Relaxed crystal structures

Ti3AsN (Cmcm), relaxed in PBEsol:
{"group": "Cmcm", "cell": {"a": 3.222, "b": 10.183, "c": 7.887}, "sites": [["Ti", "4c", 0, 0.0532, 0.25], ["Ti", "8f", 0, 0.3711, 0.0507], ["As", "4c", 0, 0.7467, 0.25], ["N", "4a", 0, 0, 0]]}

ZrTiAl (P63/mmc), relaxed in r2SCAN:
{"group": "P6_3/mmc", "cell": {"a": 4.778, "c": 5.732}, "sites": [["Ti", "2a", 0, 0, 0], ["Zr", "2c", "1/3", "2/3", 0.25], ["Al", "2d", "1/3", "2/3", 0.75]]}

ZrTiAl (P63/mmc), no spin, relaxed in r2SCAN:
{"group": "P6_3/mmc", "cell": {"a": 4.758, "c": 5.714}, "sites": [["Ti", "2a", 0, 0, 0], ["Zr", "2c", "1/3", "2/3", 0.25], ["Al", "2d", "1/3", "2/3", 0.75]]}

Ti2Rh3Cu (P-3m1), relaxed in r2SCAN:
{"group": "P-3m1", "cell": {"a": 4.282, "c": 10.52}, "sites": [["Ti", "1a", 0, 0, 0], ["Ti", "1b", 0, 0, 0.5], ["Ti", "2d", "1/3", "2/3", 0.1865], ["Rh", "2c", 0, 0, 0.2441], ["Rh", "2d", "1/3", "2/3", 0.4214], ["Rh", "2d", "1/3", "2/3", 0.9234], ["Cu", "2d", "1/3", "2/3", 0.6698]]}

Ti2Rh3Cu (P4/mmm), relaxed in r2SCAN:
{"group": "P4/mmm", "cell": {"a": 3.114, "c": 8.668}, "sites": [["Cu", "1a", 0, 0, 0], ["Ti", "2g", 0, 0, 0.3158], ["Rh", "2h", 0.5, 0.5, 0.1659], ["Rh", "1d", 0.5, 0.5, 0.5]]}

Ti2CuGa (P4/mmm), relaxed in PBEsol:
{"group": "P4/mmm", "cell": {"a": 3.877, "c": 3.835}, "sites": [["Ti", "2e", 0, 0.5, 0.5], ["Cu", "1a", 0, 0, 0], ["Ga", "1c", 0.5, 0.5, 0]]}
